Relaxed structures from a DFT study of these cases:
- W in place of one Al atom in the top plane of the Al-terminated Al3Ti(110) surface
- W in place of one Al atom 1.1 Å below the Al-terminated Al3Ti(110) surface
- W in place of one Al atom 4.0 Å below the Al-terminated Al3Ti(110) surface
- W in place of one Al atom 5.4 Å below the Al-terminated Al3Ti(110) surface

They can include metastable forms, forms that only their symmetry keeps from distorting, and reference structures, such as a clean host or a free molecule. Many lattices were held, and may come from another functional. Learned potentials proposed many of the starting structures, and made any amorphous part.

A slab (41 Al, 12 Ti and 1 W atoms), relaxed in rev-vdW-DF2 with the first 18 atoms held:
54
Lattice="9.1961 0 0 -4.0263 7.6053 0 0 0 24.3" pbc="T T F"
Al 4.598 0 5.5
Al 6.992 1.268 5.5
Al 0.191 2.535 5.5
Al 2.585 3.803 5.5
Al 4.979 5.07 5.5
Al -1.823 6.338 5.5
Ti 0 0 6.854
Al 2.394 1.268 6.854
Ti 4.789 2.535 6.854
Al -2.013 3.803 6.854
Ti 0.381 5.07 6.854
Al 2.776 6.338 6.854
Al 4.598 0 8.209
Al 6.992 1.268 8.209
Al 0.191 2.535 8.209
Al 2.585 3.803 8.209
Al 4.979 5.07 8.209
Al -1.823 6.338 8.209
Ti 2.394 1.268 9.635
Al 4.786 2.539 9.563
Ti 7.182 3.801 9.637
Al 0.382 5.069 9.57
Ti 2.776 6.339 9.637
Al -4.023 7.6 9.563
Al 6.993 1.267 10.926
Al 0.185 2.537 10.938
Al 2.58 3.807 10.936
Al 4.979 5.07 10.936
Al -1.817 6.334 10.936
Al 0.578 7.604 10.937
Al 2.395 1.267 12.309
Ti 4.78 2.54 12.259
Al 7.186 3.789 12.327
Ti 0.381 5.07 12.285
Al 2.773 6.352 12.328
Ti -4.017 7.601 12.259
Al 6.993 1.268 13.609
Al 2.591 3.812 13.639
Al 4.98 5.071 13.65
Al -1.828 6.329 13.639
Al 4.575 0.017 13.668
Al 0.215 2.52 13.669
Ti 2.396 1.269 15.008
Ti 7.162 3.692 15.07
Ti 2.799 6.451 15.07
Al 0.019 0.037 15.184
Al 4.772 2.501 15.185
Al 0.382 5.073 15.207
W 6.994 1.269 16.184
Al 2.584 3.792 16.299
Al 4.98 5.072 16.326
Al -1.82 6.351 16.3
Al 4.605 0.051 16.395
Al 0.187 2.486 16.395

A slab (41 Al, 12 Ti and 1 W atoms), relaxed in rev-vdW-DF2 with the first 18 atoms held:
54
Lattice="9.1961 0 0 -4.0263 7.6053 0 0 0 24.3" pbc="T T F"
Al 4.598 0 5.5
Al 6.992 1.268 5.5
Al 0.191 2.535 5.5
Al 2.585 3.803 5.5
Al 4.979 5.07 5.5
Al -1.823 6.338 5.5
Ti 0 0 6.854
Al 2.394 1.268 6.854
Ti 4.789 2.535 6.854
Al -2.013 3.803 6.854
Ti 0.381 5.07 6.854
Al 2.776 6.338 6.854
Al 4.598 0 8.209
Al 6.992 1.268 8.209
Al 0.191 2.535 8.209
Al 2.585 3.803 8.209
Al 4.979 5.07 8.209
Al -1.823 6.338 8.209
Al 0 0.001 9.575
Ti 2.395 1.267 9.637
Al 4.789 2.536 9.575
Ti -2.011 3.803 9.627
Al 0.381 5.071 9.557
Ti 2.775 6.336 9.627
Al 4.599 0.004 10.936
Al 6.993 1.266 10.933
Al 0.192 2.53 10.938
Al 2.59 3.799 10.937
Al 4.981 5.069 10.933
Al -1.826 6.34 10.937
Ti 0.022 0.009 12.3
Al 2.397 1.266 12.345
Ti 4.771 2.523 12.3
Al 7.154 3.784 12.302
Ti 0.383 5.069 12.253
Al 2.81 6.353 12.302
Al 6.997 1.266 13.643
Al 0.18 2.549 13.646
Al 2.584 3.821 13.645
Al 4.982 5.068 13.643
Al -1.817 6.317 13.645
Al 0.59 7.591 13.644
Ti 7.177 3.796 15.034
W 0.384 5.072 14.962
Ti 2.79 6.342 15.034
Ti 2.401 1.261 15.069
Al 0.039 0.016 15.264
Al 4.758 2.514 15.262
Al 6.997 1.267 16.31
Al 0.162 2.64 16.299
Al 2.52 3.887 16.298
Al 4.983 5.068 16.31
Al -1.75 6.247 16.301
Al 0.611 7.498 16.3

A slab (41 Al, 12 Ti and 1 W atoms), relaxed in rev-vdW-DF2 with the first 18 atoms held:
54
Lattice="9.1961 0 0 -4.0263 7.6053 0 0 0 24.3" pbc="T T F"
Al 4.598 0 5.5
Al 6.992 1.268 5.5
Al 0.191 2.535 5.5
Al 2.585 3.803 5.5
Al 4.979 5.07 5.5
Al -1.823 6.338 5.5
Ti 0 0 6.854
Al 2.394 1.268 6.854
Ti 4.789 2.535 6.854
Al -2.013 3.803 6.854
Ti 0.381 5.07 6.854
Al 2.776 6.338 6.854
Al 4.598 0 8.209
Al 6.992 1.268 8.209
Al 0.191 2.535 8.209
Al 2.585 3.803 8.209
Al 4.979 5.07 8.209
Al -1.823 6.338 8.209
Al 0.027 0.013 9.547
Al 0.354 5.055 9.547
Al 4.789 2.535 9.569
Ti 2.775 6.338 9.631
Ti 2.415 1.278 9.653
Ti 7.162 3.792 9.653
Al 7.011 1.234 10.942
Al 0.19 2.535 10.934
Al 2.566 3.836 10.942
Al 4.961 5.104 10.942
Al -1.823 6.337 10.934
Al 0.589 7.571 10.942
Ti 0.017 0.009 12.271
Al 2.414 1.279 12.331
Ti 4.788 2.535 12.274
Al 7.161 3.791 12.331
Ti 0.362 5.061 12.27
W 2.774 6.338 12.342
Al 0.189 2.536 13.64
Al -1.824 6.338 13.64
Al 7.017 1.227 13.664
Al 2.558 3.843 13.664
Al 4.958 5.114 13.664
Al 0.59 7.561 13.664
Ti 2.405 1.274 15.025
Ti 7.168 3.795 15.025
Ti 2.774 6.337 15.078
Al 0.011 0.006 15.247
Al 4.786 2.534 15.18
Al 0.367 5.064 15.246
Al 4.587 0.016 16.323
Al 6.98 1.283 16.323
Al 0.188 2.534 16.297
Al 2.592 3.785 16.323
Al 4.985 5.052 16.323
Al -1.825 6.337 16.297

A slab (41 Al, 12 Ti and 1 W atoms), relaxed in rev-vdW-DF2 with the first 18 atoms held:
54
Lattice="9.1961 0 0 -4.0263 7.6053 0 0 0 24.3" pbc="T T F"
Al 4.598 0 5.5
Al 6.992 1.268 5.5
Al 0.191 2.535 5.5
Al 2.585 3.803 5.5
Al 4.979 5.07 5.5
Al -1.823 6.338 5.5
Ti 0 0 6.854
Al 2.394 1.268 6.854
Ti 4.789 2.535 6.854
Al -2.013 3.803 6.854
Ti 0.381 5.07 6.854
Al 2.776 6.338 6.854
Al 4.598 0 8.209
Al 6.992 1.268 8.209
Al 0.191 2.535 8.209
Al 2.585 3.803 8.209
Al 4.979 5.07 8.209
Al -1.823 6.338 8.209
Al -0.023 0.053 9.574
Al 4.789 2.533 9.58
Al 0.405 5.015 9.573
Ti 2.775 6.337 9.627
Ti 2.355 1.312 9.659
Ti -1.974 3.757 9.66
Al 4.991 5.075 10.944
Al -1.823 6.337 10.935
Al 0.559 7.599 10.944
Al 6.98 1.261 10.951
W 0.19 2.535 10.962
Al 2.597 3.807 10.95
Ti -0.018 0.057 12.262
Al 2.366 1.311 12.339
Ti 4.788 2.534 12.298
Al -1.986 3.756 12.339
Ti 0.397 5.01 12.261
Al 2.775 6.336 12.331
Al -1.824 6.338 13.632
Al 6.959 1.271 13.679
Al 0.19 2.534 13.68
Al 2.616 3.797 13.678
Al 4.98 5.086 13.657
Al 0.57 7.587 13.658
Ti 2.408 1.26 15.063
Ti 7.167 3.807 15.063
Ti 2.774 6.337 15.058
Al 0 0.012 15.2
Al 4.788 2.533 15.219
Al 0.378 5.055 15.199
Al 6.998 1.258 16.33
Al 0.189 2.534 16.319
Al 2.577 3.809 16.329
Al 4.965 5.074 16.312
Al -1.825 6.336 16.286
Al 0.582 7.598 16.313
